Relaxed point defects in AgCuGa2Te2Se2 (C2)

Each is one defect in a periodic cell, named by the atoms that it adds and removes. Nearby atoms may have rearranged, and its site needn't be the most stable one. Unless it was free, the lattice is the bulk crystal's, which may come from another functional.

Te in place of one Ag atom (Ag5Cu6Ga12Se12Te13, charge +1), loosely relaxed in r2SCAN+rVV10:
48
Lattice="4.2966 -5.78 8.4896 4.2966 5.78 8.4896 -8.2733 0 8.4436" pbc="T T T"
Te 0.008 0.318 0.845
Te 2.1 1.641 4.148
Ga 0.067 0.031 4.397
Cu 2.206 -2.594 6.217
Ga 2.267 3.084 6.314
Se 0.089 -1.413 6.36
Te 2.05 -4.064 8.339
Ga -4.041 -0.074 8.409
Te -2.042 1.599 8.363
Te 2.26 1.647 8.502
Ag 0.115 -0.03 8.567
Se -4.048 -1.431 10.42
Se 4.324 -1.435 10.415
Se 0.125 4.348 10.413
Cu -1.941 -2.636 10.539
Ga 2.214 -2.692 10.632
Ga -1.964 3.026 10.55
Cu 2.154 3.067 10.6
Se 0.135 -1.394 10.77
Se 4.331 4.061 11.161
Te -1.98 -4.189 12.556
Ag -4.06 -0.044 12.637
Ag 4.328 -0.102 12.673
Ga 0.107 0.028 12.737
Te 2.189 1.571 12.666
Ag 0.121 5.656 12.693
Te 2.264 -4.204 12.767
Te -1.927 1.651 12.759
Ga -1.959 -2.712 14.669
Se 0.153 -1.45 14.664
Se -4.03 4.499 14.66
Cu 2.276 -2.665 14.792
Ga 2.312 3.024 14.831
Cu -2.006 3.215 14.779
Se 4.406 -1.47 14.916
Se -3.988 -1.38 14.905
Se 0.206 4.312 14.935
Ag 0.192 -0.029 16.841
Te -1.94 1.641 16.802
Ga 4.368 -0.084 16.886
Ga -3.987 0.025 16.911
Te -1.672 -4.019 16.96
Te 2.377 1.595 17.007
Ga -1.76 2.94 19.037
Cu -1.796 -2.545 19.068
Se 0.308 -1.375 19.105
Ga 0.291 -0.051 21.118
Te -1.757 1.54 21.211

Te in place of one Ag atom (Ag5Cu6Ga12Se12Te13, charge +2, atomic moments summing to 0.7 μB), loosely relaxed in r2SCAN+rVV10:
48
Lattice="4.2966 -5.78 8.4896 4.2966 5.78 8.4896 -8.2733 0 8.4436" pbc="T T T"
Te 2.076 1.622 4.182
Ga 0.01 0.11 4.429
Se 0.082 -1.412 6.32
Ga 2.065 3.074 6.33
Cu 2.177 -2.631 6.434
Te -2.05 1.652 8.402
Te 2.242 -4.186 8.452
Ga -4.001 -0.062 8.472
Ag 0.127 0.029 8.511
Ga 4.257 0.06 8.486
Te 2.261 1.756 8.572
Se 4.295 -1.385 10.444
Se -4.041 -1.423 10.471
Se 0.093 4.387 10.452
Ga 2.232 -2.72 10.627
Cu -1.928 -2.62 10.574
Ga -1.979 3.062 10.599
Se 0.163 -1.39 10.706
Cu 2.201 3.211 10.677
Se 4.356 4.342 10.999
Te -1.951 -4.175 12.591
Ag 4.331 -0.058 12.68
Ag -4.045 -0.024 12.67
Ga 0.151 0.012 12.692
Te 2.205 1.62 12.665
Ag 0.166 5.667 12.716
Te 2.241 -4.122 12.835
Te -1.885 1.634 12.791
Te 6.469 1.624 12.859
Se -4.031 4.271 14.289
Ga -2.02 -2.686 14.726
Se 0.115 -1.451 14.659
Cu 2.26 -2.585 14.862
Se -4.039 -1.348 14.94
Ga 2.303 3.027 14.861
Cu -1.909 3.167 14.887
Se 4.349 -1.346 14.966
Se 0.227 4.354 14.975
Ag 0.237 -0.058 16.839
Te -3.58 5.129 16.843
Te -1.908 1.593 16.912
Te -1.817 -4.209 17.005
Ga 4.433 0.035 16.971
Te 2.377 1.618 17.042
Cu -1.934 -2.634 19.049
Se 0.194 -1.433 19.066
Ga -1.802 3.005 19.116
Ga 0.24 0.112 20.944

Te in place of one Cu atom (Ag6Cu5Ga12Se12Te13, charge +3), loosely relaxed in r2SCAN+rVV10:
48
Lattice="4.2966 -5.78 8.4896 4.2966 5.78 8.4896 -8.2733 0 8.4436" pbc="T T T"
Se 0.569 -1.352 2.448
Ga 0.205 0.081 4.434
Se 0.135 -1.436 6.308
Cu 2.248 -2.65 6.395
Ga 2.213 3.136 6.385
Te 2.099 -4.214 8.418
Ga -4.159 -0.043 8.376
Te -2.132 1.578 8.359
Ag -0.003 -0.084 8.536
Te 2.177 1.615 8.546
Ag 4.16 5.644 8.749
Se -3.922 -1.434 10.382
Se 4.259 -1.418 10.452
Ga 2.218 -2.757 10.605
Cu -1.88 -2.701 10.587
Ga -2.323 2.832 10.605
Te 2.212 3.965 10.614
Se 0.177 -1.439 10.742
Ag 0.323 5.652 12.383
Te -1.886 -4.232 12.639
Ag -4.043 -0.151 12.644
Ag 4.421 -0.01 12.62
Te 2.239 1.646 12.636
Ga 0.118 -0.007 12.69
Te -6.069 1.676 12.691
Te 2.355 -4.199 12.807
Te -1.926 1.587 12.828
Se 0.194 -1.426 14.682
Ga -1.898 -2.777 14.842
Cu 2.268 -2.633 14.832
Se 4.353 -1.401 14.843
Cu -1.885 3.161 14.838
Ga 2.248 3.157 14.819
Se -3.961 4.4 14.816
Se 0.166 4.434 14.814
Se -3.966 -1.415 14.941
Ga 4.234 0.1 16.732
Te -1.911 1.582 16.844
Ga -3.973 0.003 16.924
Te 2.229 1.679 16.942
Ag 0.186 -0.16 16.958
Te -1.919 -4.207 17.051
Se 3.867 -1.351 18.726
Cu -1.969 -2.647 19.087
Ga -1.515 2.843 19.059
Se 0.108 -1.425 19.242
Ga 0.34 -0.058 21.265
Te -1.664 1.579 21.307

Te in place of one Cu atom (Ag6Cu5Ga12Se12Te13, charge +1), loosely relaxed in r2SCAN+rVV10:
48
Lattice="4.2966 -5.78 8.4896 4.2966 5.78 8.4896 -8.2733 0 8.4436" pbc="T T T"
Se 0.672 -0.924 2.184
Ga 0.048 0.135 4.336
Te 2.125 1.67 4.31
Se 0.059 -1.467 6.163
Cu 2.208 -2.644 6.392
Ga 2.165 3.186 6.41
Te 2.02 -4.166 8.428
Ag -0.16 -0.164 8.412
Ga -4.107 0.037 8.44
Te -2.118 1.683 8.366
Te 2.106 1.486 8.459
Se -3.854 -1.385 10.411
Se 4.28 -1.443 10.416
Se -0.054 4.258 10.367
Ga -2.145 3.122 10.548
Ga 2.222 -2.754 10.599
Cu -1.834 -2.672 10.612
Se 0.184 -1.39 10.696
Te 3.122 2.831 10.774
Ag 0.115 5.617 12.546
Ag -4.058 -0.07 12.649
Te -1.971 -4.186 12.658
Ag 4.519 -0.231 12.666
Ga -0.027 -0.016 12.674
Te -1.964 1.684 12.744
Te 2.217 -4.183 12.774
Te 6.467 1.664 12.809
Te 2.215 1.297 13.03
Se -3.99 4.384 14.648
Se 0.123 -1.413 14.659
Ga -1.91 -2.764 14.84
Cu 2.243 -2.615 14.779
Cu -1.876 3.162 14.811
Se -3.974 -1.421 14.913
Ga 2.213 3.105 14.95
Se 0.181 4.428 14.924
Se 4.361 -1.398 15.001
Ag 8.492 0.085 16.789
Ag 0.069 -0.075 16.9
Ga -3.976 -0.015 16.884
Te -1.994 1.69 16.88
Te -1.861 -4.134 17.044
Ga 4.261 -0.006 17.004
Te 2.235 1.605 17.077
Cu -1.926 -2.657 19.139
Ga -1.6 3.081 19.071
Se 0.104 -1.357 19.196
Ga 0.234 0.06 21.17

Te in place of one Cu atom (Ag6Cu5Ga12Se12Te13, charge +2, atomic moments summing to 0.7 μB), loosely relaxed in r2SCAN+rVV10:
48
Lattice="4.2966 -5.78 8.4896 4.2966 5.78 8.4896 -8.2733 0 8.4436" pbc="T T T"
Se 0.566 -1.288 2.372
Ga 0.201 0.047 4.399
Se 0.107 -1.433 6.296
Cu 2.228 -2.612 6.373
Ga 2.201 3.124 6.396
Te 2.092 -4.167 8.39
Ga -4.144 -0.05 8.373
Te -2.102 1.552 8.373
Ag 0.04 -0.107 8.552
Te 2.192 1.647 8.59
Ag 4.178 5.683 8.593
Se -3.925 -1.439 10.386
Se 4.275 -1.433 10.462
Te 2.172 4.031 10.461
Ga 2.219 -2.756 10.593
Cu -1.877 -2.689 10.606
Ga -2.317 2.822 10.618
Se 0.183 -1.437 10.777
Ag 0.303 5.674 12.378
Ag -4.04 -0.148 12.64
Te -1.905 -4.212 12.664
Ag 4.406 -0.041 12.65
Te 2.228 1.574 12.687
Te -6.079 1.659 12.709
Te 2.365 -4.214 12.783
Ga 0.167 -0.027 12.754
Te -1.907 1.557 12.827
Se 0.187 -1.459 14.719
Cu 2.266 -2.672 14.835
Cu -1.869 3.142 14.826
Ga 2.233 3.109 14.807
Se -3.959 4.363 14.769
Se 0.172 4.429 14.812
Ga -1.905 -2.769 14.867
Se 4.355 -1.425 14.88
Se -3.973 -1.394 14.957
Ga 4.236 0.129 16.728
Te -1.901 1.599 16.865
Te -1.892 -4.198 17.049
Ag 0.193 -0.15 16.97
Ga -3.949 0.009 16.957
Te 2.226 1.694 16.97
Se 3.84 -1.323 18.72
Cu -1.955 -2.671 19.103
Ga -1.561 2.885 19.085
Se 0.11 -1.431 19.251
Ga 0.329 -0.042 21.256
Te -1.694 1.58 21.311

Te in place of one Ga atom (Ag6Cu6Ga11Se12Te13, charge +1), loosely relaxed in r2SCAN+rVV10:
48
Lattice="4.2966 -5.78 8.4896 4.2966 5.78 8.4896 -8.2733 0 8.4436" pbc="T T T"
Ga 0.063 0.004 4.227
Te 2.079 1.643 4.168
Se 0.068 -1.425 6.205
Cu 2.181 -2.627 6.346
Ga 2.156 2.991 6.404
Te 2.169 -4.122 8.4
Ga -4.049 -0.014 8.432
Te -2.012 1.619 8.437
Ag 0.107 -0.102 8.482
Ag 4.242 5.702 8.495
Te 2.286 1.519 8.574
Se 4.86 -1.383 10.351
Se 0.217 4.331 10.417
Se -4.184 -1.375 10.455
Cu -2.279 -2.759 10.629
Ga -1.867 3.05 10.624
Cu 2.264 3.062 10.603
Te 2.208 -2.303 10.75
Se 4.289 4.365 10.749
Se -0.363 -1.346 10.764
Ag 4.315 -0.146 12.58
Te 2.172 1.52 12.633
Te -2.01 -4.222 12.669
Ag -4.071 -0.048 12.707
Ag 0.105 5.636 12.657
Ga 0.01 0.045 12.754
Te 6.439 1.601 12.815
Te -1.968 1.698 12.848
Te 2.23 -4.217 12.934
Se 0.167 -1.443 14.678
Se -4.062 4.359 14.701
Ga -1.904 -2.757 14.824
Ga 2.313 2.983 14.811
Cu -1.892 3.269 14.841
Cu 2.322 -2.618 14.907
Se -3.952 -1.418 14.929
Se 0.283 4.367 14.941
Se 4.427 -1.388 14.955
Te -1.854 1.71 16.85
Ag 0.188 -0.073 16.893
Ga -3.828 0.04 16.876
Te -1.819 -4.236 16.972
Ga 4.4 0.012 16.957
Te 2.348 1.605 17.023
Cu -1.468 -2.745 18.982
Ga -1.919 3.05 19.076
Se 0.428 -1.352 19.186
Ga 0.221 -0.008 21.212

Ag in place of one Se atom (Ag7Cu6Ga12Se11Te12, charge +1), relaxed in r2SCAN+rVV10:
48
Lattice="4.2966 -5.78 8.4896 4.2966 5.78 8.4896 -8.2733 0 8.4436" pbc="T T T"
Ga -0.06 -0.005 4.188
Te 1.897 1.798 4.158
Se 0.082 -1.412 6.164
Cu 2.205 -2.647 6.287
Ga 2.224 3.072 6.433
Te 2.134 -4.075 8.425
Ag 0.083 -0.095 8.446
Ga -4.096 0.029 8.445
Te -2.03 1.614 8.403
Te 2.259 1.544 8.548
Ag 4.183 5.72 8.48
Ga 4.281 -0.152 8.714
Se -4.105 -1.381 10.443
Cu 2.256 3.128 10.536
Se 0.189 4.39 10.479
Cu -2.032 -2.61 10.573
Ga 2.218 -2.63 10.632
Ag 4.658 -1.819 10.632
Ga -1.854 3.038 10.589
Se 0.107 -1.409 10.725
Se 4.343 4.361 10.708
Te -2.003 -4.104 12.638
Ag -4.244 0.075 12.636
Te 2.162 1.602 12.596
Ga 0.101 0.004 12.706
Te 6.449 1.557 12.744
Ag 0.064 5.697 12.743
Te 2.199 -4.155 12.789
Ag 4.278 -0.053 12.847
Te -1.957 1.604 12.772
Se 0.178 -1.421 14.675
Se -3.971 4.37 14.674
Cu 2.29 -2.66 14.841
Ga -1.972 -2.634 14.794
Ga 2.309 3.034 14.799
Cu -1.877 3.125 14.824
Se -4.038 -1.309 14.943
Se 4.414 -1.425 15.048
Se 0.204 4.352 14.971
Ag 0.215 0.013 16.845
Te -1.973 1.567 16.865
Te -1.896 -4.149 16.953
Ga 4.408 0.053 17.001
Te 2.355 1.657 17.013
Cu -1.167 -2.935 19.012
Ga -1.856 3.03 19.007
Se 0.463 -1.291 19.153
Ga 0.283 0.032 21.202

Ag in place of one Se atom (Ag7Cu6Ga12Se11Te12, charge -1), loosely relaxed in r2SCAN+rVV10:
48
Lattice="4.2966 -5.78 8.4896 4.2966 5.78 8.4896 -8.2733 0 8.4436" pbc="T T T"
Te 1.812 1.878 4.129
Ga -0.125 0.011 4.216
Se 0.138 -1.423 6.177
Cu 2.233 -2.776 6.272
Ga 2.188 3.062 6.478
Ga -4.086 0.004 8.424
Te -2.017 1.63 8.428
Ag 0.117 -0.06 8.479
Te 2.395 1.432 8.497
Te 2.196 -3.82 8.662
Se -4.136 -1.395 10.443
Se 0.296 4.384 10.439
Ag 4.791 -1.988 10.465
Cu 2.326 3.056 10.467
Cu -2.057 -2.618 10.58
Ga -1.779 3.089 10.579
Se 4.344 4.396 10.702
Se 0.028 -1.375 10.794
Ga 2.341 -2.283 11.181
Ag -4.285 0.218 12.496
Te -2.076 -4.183 12.6
Ag 3.816 -0.533 12.57
Te 2.15 1.634 12.619
Ga 0.033 0.079 12.714
Te 6.214 1.397 12.731
Ag -0.068 5.576 12.733
Te -1.982 1.707 12.78
Te 2.075 -4.285 12.965
Ga -1.979 -2.642 14.707
Se 0.17 -1.404 14.657
Se -4.031 -1.33 14.692
Se -4.021 4.403 14.71
Ga 2.362 3.036 14.818
Cu -1.906 3.207 14.829
Cu 2.369 -2.576 14.87
Se 0.267 4.31 14.992
Se 4.478 -1.301 15.082
Te -1.926 1.66 16.832
Te -1.856 -4.152 16.905
Ag 0.216 0.025 16.85
Ga -3.738 -0.352 17.027
Ag 8.405 0.047 16.973
Te 2.406 1.639 17.016
Ga 4.587 0.191 17.05
Cu -1.064 -2.992 18.979
Ga -1.894 2.992 19.055
Se 0.507 -1.291 19.157
Ga 0.152 0.029 21.214

Ag in place of one Se atom (Ag7Cu6Ga12Se11Te12, charge -3), relaxed in r2SCAN+rVV10:
48
Lattice="4.2966 -5.78 8.4896 4.2966 5.78 8.4896 -8.2733 0 8.4436" pbc="T T T"
Te 1.964 1.731 4.208
Ga -0.055 0.004 4.258
Se 0.213 -1.445 6.208
Cu 2.273 -2.794 6.309
Ga 2.091 3.159 6.423
Ga -4.391 -0.162 8.301
Ag -0.009 0 8.469
Te -2.21 1.606 8.459
Te 2.26 1.59 8.476
Ag 4.158 5.701 8.459
Te 2.114 -4.049 8.577
Ga 4.44 0.01 8.895
Ag 4.693 -2.251 9.993
Se 0.258 4.403 10.427
Se -4.088 -1.435 10.531
Ga -1.782 3.05 10.539
Cu 2.309 3.133 10.51
Cu -2.014 -2.67 10.623
Se 0.078 -1.458 10.729
Se 4.395 4.378 10.752
Ga 2.388 -2.496 11.029
Ag 3.981 -0.347 11.626
Te 2.262 1.489 12.51
Te -2.059 -4.123 12.739
Ag -4.194 0.012 12.69
Ga 0.1 0.001 12.651
Te -1.941 1.611 12.731
Ag -0.089 5.578 12.746
Te 6.249 1.381 12.752
Te 2.112 -4.327 12.977
Se 0.16 -1.416 14.652
Ga 2.492 2.899 14.714
Cu -1.768 3.216 14.683
Se -3.973 4.349 14.655
Se 0.468 4.145 14.846
Ga -2.045 -2.562 14.86
Cu 2.37 -2.641 14.908
Se 4.356 -1.246 14.855
Se -4.077 -1.269 14.974
Ag 0.115 0.051 16.827
Te -1.942 1.818 16.817
Ga 4.451 0.051 16.928
Te 2.365 1.614 17.01
Te -2.03 -3.965 17.069
Cu -1.111 -2.877 19.127
Ga -1.793 3.003 19.123
Se 0.528 -1.25 19.164
Ga 0.209 0.044 21.23

Ag in place of one Te atom (Ag7Cu6Ga12Se12Te11, charge +1), relaxed in r2SCAN+rVV10:
48
Lattice="4.2966 -5.78 8.4896 4.2966 5.78 8.4896 -8.2733 0 8.4436" pbc="T T T"
Ga 0.04 0.054 4.289
Se 0.065 -1.424 6.228
Cu 2.172 -2.6 6.367
Ga 2.151 3.069 6.374
Te 2.174 -4.175 8.399
Ga -4.094 -0.007 8.448
Te -2.053 1.609 8.414
Ag 0.024 -0.14 8.496
Ga 4.285 0.02 8.483
Te 2.173 1.563 8.561
Ag 4.246 5.626 8.575
Cu 2.262 3.412 10.269
Se -4.081 -1.397 10.463
Se 4.265 -1.42 10.453
Se 0.109 4.405 10.491
Ga 2.193 -2.769 10.597
Cu -1.976 -2.611 10.577
Ga -1.967 3.026 10.61
Se 0.166 -1.409 10.765
Se 4.349 4.307 10.845
Ag 2.378 1.793 12.397
Te -2.05 -4.156 12.628
Te -6.149 1.626 12.633
Ag 4.362 -0.202 12.711
Ag -3.965 -0.004 12.704
Ga 0.445 0.109 12.706
Te 2.266 -4.164 12.805
Te -1.743 1.589 12.766
Te 6.4 1.609 12.834
Ag 0.085 5.728 12.775
Se 0.199 -1.363 14.681
Ga 2.309 2.941 14.691
Se -4.015 4.337 14.709
Ga -1.905 -2.709 14.805
Cu -1.88 3.133 14.789
Cu 2.228 -2.647 14.864
Se -3.993 -1.388 14.938
Se 4.344 -1.416 15.017
Se 0.242 4.32 14.969
Te -1.926 1.605 16.861
Te -1.879 -4.19 16.984
Ag 0.233 -0.073 16.971
Ga 4.395 0.039 16.974
Te 2.366 1.66 16.992
Cu -1.869 -2.659 19.035
Ga -1.821 2.992 19.055
Se 0.255 -1.427 19.227
Ga 0.201 -0.014 21.219

Ag in place of one Te atom (Ag7Cu6Ga12Se12Te11, charge -1), relaxed in r2SCAN+rVV10:
48
Lattice="4.2966 -5.78 8.4896 4.2966 5.78 8.4896 -8.2733 0 8.4436" pbc="T T T"
Ga 0.138 0.063 4.339
Cu 2.206 -2.669 6.291
Se 0.194 -1.319 6.301
Ga 2.101 3.09 6.402
Te 2.182 -4.216 8.361
Ga -4.161 0.041 8.534
Ga 4.273 0.009 8.523
Te -2.06 1.621 8.468
Ag 4.3 5.642 8.525
Ag 0.023 -0.118 8.643
Te 2.175 1.616 8.617
Cu 2.317 3.481 10.306
Cu -2.086 -2.766 10.48
Ga 2.231 -2.811 10.547
Se -4.091 -1.395 10.547
Se 0.113 4.448 10.498
Se 4.234 -1.334 10.559
Se 0.095 -1.646 10.745
Ga -1.976 3.039 10.668
Se 4.412 4.407 10.835
Ag 1.296 2.155 12.384
Te -2.136 -4.192 12.632
Ga 0.96 -0.363 12.666
Ag -3.811 0.07 12.74
Ag 3.468 0.361 12.693
Te -6.074 1.651 12.661
Te 2.311 -4.204 12.792
Te 6.194 1.505 12.791
Te -1.503 1.598 12.77
Ag 0.056 5.723 12.867
Ga 2.409 3.078 14.407
Se 0.154 -1.473 14.735
Se -4.038 4.329 14.693
Ga -1.931 -2.748 14.815
Cu -1.887 3.175 14.774
Cu 2.291 -2.661 14.86
Se -3.991 -1.383 14.944
Se 4.359 -1.323 14.915
Se 0.205 4.394 15.122
Te 2.341 1.664 16.799
Ga 4.34 0.05 16.939
Te -1.949 1.635 16.862
Ag 0.213 -0.043 16.957
Te -1.91 -4.108 17.062
Cu -1.945 -2.583 19.111
Ga -1.84 3.006 19.094
Se 0.236 -1.405 19.217
Ga 0.088 -0.019 21.222

Ag in place of one Ga atom (Ag7Cu6Ga11Se12Te12, charge -2), loosely relaxed in r2SCAN+rVV10:
48
Lattice="4.2966 -5.78 8.4896 4.2966 5.78 8.4896 -8.2733 0 8.4436" pbc="T T T"
Te 2.068 1.612 4.167
Ga -0.027 0.021 4.315
Se 0.119 -1.462 6.255
Cu 2.218 -2.681 6.378
Ga 2.162 3.021 6.361
Te 2.183 -4.224 8.373
Te -2.048 1.645 8.428
Ag 0.066 -0.064 8.482
Ga -4.083 0.024 8.469
Te 2.269 1.582 8.549
Ag 4.283 5.656 8.486
Se 0.156 4.358 10.413
Se -4.117 -1.401 10.452
Se 4.523 -1.356 10.455
Ag 2.256 -2.661 10.621
Cu -2.047 -2.624 10.602
Ga -1.914 3.059 10.604
Cu 2.243 3.11 10.608
Se -0.015 -1.37 10.732
Se 4.326 4.376 10.786
Te -1.984 -4.181 12.642
Ga 0.065 -0.001 12.646
Ag -4.056 -0.05 12.708
Ag 4.341 -0.058 12.692
Te 2.174 1.586 12.671
Ag 0.126 5.65 12.697
Te -1.925 1.673 12.808
Te 2.253 -4.241 12.855
Se -4.025 4.349 14.644
Se 0.165 -1.423 14.659
Ga -1.906 -2.742 14.829
Cu 2.273 -2.679 14.834
Cu -1.882 3.208 14.823
Se 4.373 -1.451 14.941
Ga 2.316 3.022 14.859
Se -3.957 -1.399 14.966
Se 0.247 4.365 15.001
Te -1.905 1.68 16.847
Ag 0.19 -0.053 16.886
Ga 4.474 0.021 16.89
Te -1.851 -4.177 17.019
Ga -3.893 0.007 16.983
Te 2.368 1.593 17.039
Cu -1.729 -2.609 19.038
Ga -1.895 3.057 19.057
Se 0.336 -1.372 19.179
Ga 0.251 0.019 21.179
Te -1.781 1.641 21.234

Ag in place of one Ga atom (Ag7Cu6Ga11Se12Te12, charge -1, atomic moments summing to 0.8 μB), loosely relaxed in r2SCAN+rVV10:
48
Lattice="4.2966 -5.78 8.4896 4.2966 5.78 8.4896 -8.2733 0 8.4436" pbc="T T T"
Te 2.069 1.613 4.161
Ga -0.009 0.007 4.301
Se 0.108 -1.458 6.256
Cu 2.217 -2.67 6.381
Ga 2.169 3.02 6.359
Te 2.184 -4.222 8.383
Te -2.035 1.631 8.422
Ag 0.078 -0.078 8.488
Ga -4.092 0.031 8.468
Ag 4.276 5.646 8.478
Te 2.265 1.583 8.554
Se -4.117 -1.399 10.448
Se 0.156 4.367 10.415
Se 4.523 -1.355 10.485
Cu -2.044 -2.616 10.606
Ag 2.241 -2.624 10.613
Ga -1.918 3.065 10.599
Cu 2.238 3.115 10.607
Se -0.021 -1.362 10.75
Se 4.323 4.372 10.777
Te -1.975 -4.169 12.638
Ag -4.064 -0.059 12.714
Ga 0.07 0.008 12.675
Ag 4.36 -0.04 12.712
Te 2.18 1.587 12.662
Ag 0.116 5.647 12.704
Te 2.247 -4.24 12.834
Te -1.938 1.665 12.802
Se -4.014 4.346 14.636
Se 0.175 -1.428 14.671
Ga -1.9 -2.743 14.835
Cu 2.285 -2.699 14.818
Cu -1.867 3.2 14.818
Se 4.375 -1.451 14.945
Ga 2.307 3.01 14.851
Se -3.957 -1.405 14.973
Se 0.245 4.377 14.988
Te -1.905 1.666 16.845
Ag 0.199 -0.051 16.892
Ga 4.458 0.026 16.889
Te -1.861 -4.181 17.018
Ga -3.913 -0.004 16.986
Te 2.36 1.603 17.043
Cu -1.735 -2.615 19.037
Ga -1.895 3.056 19.049
Se 0.326 -1.378 19.171
Ga 0.258 0.012 21.169
Te -1.767 1.646 21.239

Cu in place of one Se atom (Ag6Cu7Ga12Se11Te12, charge +1), loosely relaxed in r2SCAN+rVV10:
48
Lattice="4.2966 -5.78 8.4896 4.2966 5.78 8.4896 -8.2733 0 8.4436" pbc="T T T"
Ga -0.064 -0.023 4.189
Te 1.933 1.727 4.16
Se 0.084 -1.431 6.168
Cu 2.196 -2.709 6.272
Ga 2.187 3.068 6.41
Te -2.029 1.614 8.4
Te 2.149 -4.049 8.469
Ag 0.077 -0.115 8.458
Ga -4.104 0.033 8.463
Te 2.255 1.537 8.542
Ag 4.171 5.705 8.456
Ga 4.299 -0.146 8.676
Cu 4.625 -1.943 10.28
Se -4.111 -1.407 10.446
Se 0.18 4.378 10.447
Cu -2.024 -2.621 10.568
Ga -1.877 3.038 10.585
Cu 2.234 3.096 10.563
Ga 2.318 -2.569 10.698
Se 0.139 -1.438 10.734
Se 4.328 4.35 10.698
Ag 4.247 -0.355 12.31
Te -2.023 -4.124 12.631
Ag -4.194 0.045 12.639
Te 2.224 1.538 12.605
Ga 0.122 -0.002 12.694
Te 6.349 1.466 12.738
Ag 0.064 5.69 12.718
Te 2.206 -4.161 12.81
Te -1.93 1.603 12.772
Se 0.191 -1.435 14.664
Se -3.982 4.344 14.663
Ga -1.96 -2.639 14.78
Cu 2.358 -2.633 14.844
Ga 2.323 3.006 14.793
Cu -1.86 3.131 14.821
Se -4.048 -1.348 14.924
Se 4.435 -1.341 14.926
Se 0.214 4.358 14.965
Ag 0.222 -0.007 16.842
Te -1.961 1.566 16.859
Te -1.929 -4.124 16.961
Ga 4.431 0.05 16.959
Te 2.362 1.639 17.012
Cu -1.34 -2.838 19.034
Ga -1.877 3.003 19.035
Se 0.425 -1.306 19.154
Ga 0.243 0.022 21.201

Cu in place of one Se atom (Ag6Cu7Ga12Se11Te12, charge -1), loosely relaxed in r2SCAN+rVV10:
48
Lattice="4.2966 -5.78 8.4896 4.2966 5.78 8.4896 -8.2733 0 8.4436" pbc="T T T"
Te 1.83 1.914 4.051
Ga -0.092 0.041 4.206
Se 0.143 -1.4 6.176
Cu 2.232 -2.76 6.287
Ga 2.187 3.03 6.445
Ga -4.078 0.017 8.447
Te -2.006 1.628 8.433
Ag 0.139 -0.055 8.5
Te 2.429 1.414 8.493
Te 2.203 -3.845 8.654
Se 0.279 4.362 10.443
Cu 4.616 -1.923 10.457
Se -4.126 -1.382 10.468
Cu 2.319 3.036 10.468
Cu -2.043 -2.611 10.572
Ga -1.813 3.081 10.589
Se 4.343 4.386 10.711
Se 0.067 -1.391 10.801
Ga 2.368 -2.339 11.132
Ag 3.866 -0.555 12.502
Te -2.07 -4.182 12.59
Ag -4.298 0.181 12.582
Te 2.173 1.609 12.62
Ga 0.049 0.067 12.718
Te 6.225 1.413 12.746
Ag -0.057 5.574 12.734
Te -1.98 1.689 12.79
Te 2.084 -4.281 12.958
Ga -1.967 -2.669 14.706
Se 0.171 -1.41 14.666
Se -4.021 4.387 14.702
Se -4.01 -1.344 14.778
Ga 2.369 3.047 14.804
Cu -1.901 3.195 14.838
Cu 2.372 -2.583 14.871
Se 0.262 4.317 15.008
Se 4.485 -1.314 15.06
Ag 0.245 0.034 16.85
Te -1.871 -4.171 16.891
Te -1.91 1.648 16.853
Ag 8.405 0.014 16.971
Ga 4.584 0.158 17.045
Te 2.428 1.652 17.004
Ga -3.658 -0.395 17.123
Cu -1.341 -2.715 18.846
Ga -1.881 3 19.067
Se 0.479 -1.285 19.157
Ga 0.157 0.03 21.218

Cu in place of one Se atom (Ag6Cu7Ga12Se11Te12, charge -3), relaxed in r2SCAN+rVV10:
48
Lattice="4.2966 -5.78 8.4896 4.2966 5.78 8.4896 -8.2733 0 8.4436" pbc="T T T"
Ga -0.029 0.02 4.281
Te 2.006 1.727 4.255
Se 0.206 -1.444 6.227
Cu 2.236 -2.809 6.288
Ga 2.114 3.146 6.47
Ga -4.602 -0.174 8.255
Te -2.292 1.558 8.443
Te 2.126 -4.095 8.542
Ag -0.043 0.012 8.503
Te 2.251 1.579 8.519
Ag 4.23 5.708 8.491
Ga 4.434 -0.028 8.776
Cu 4.564 -2.134 9.826
Se 0.22 4.344 10.448
Se -4.075 -1.47 10.477
Ga -1.845 3.005 10.514
Cu -1.972 -2.674 10.644
Cu 2.308 3.097 10.581
Se 0.16 -1.495 10.727
Se 4.396 4.377 10.776
Ga 2.507 -2.547 10.938
Ag 4.109 -0.386 11.508
Te 2.344 1.408 12.536
Ag -4.133 0.03 12.587
Ga 0.148 -0.031 12.641
Te 6.273 1.349 12.739
Te -1.88 1.605 12.732
Ag -0.03 5.597 12.733
Te -2.025 -4.119 12.776
Te 2.15 -4.28 12.95
Se 0.162 -1.411 14.668
Ga 2.503 2.873 14.719
Cu -1.743 3.228 14.687
Se -3.951 4.351 14.684
Se 0.499 4.146 14.832
Cu 2.367 -2.653 14.942
Ga -2.057 -2.54 14.879
Se -4.114 -1.268 14.887
Se 4.376 -1.274 14.899
Te -1.953 1.805 16.807
Ag 0.113 0.055 16.851
Ga 4.448 0.016 16.967
Te 2.379 1.6 17.029
Te -2.157 -3.768 17.182
Ga -1.791 2.992 19.121
Se 0.498 -1.244 19.193
Cu -1.403 -2.588 19.256
Ga 0.25 0.046 21.257
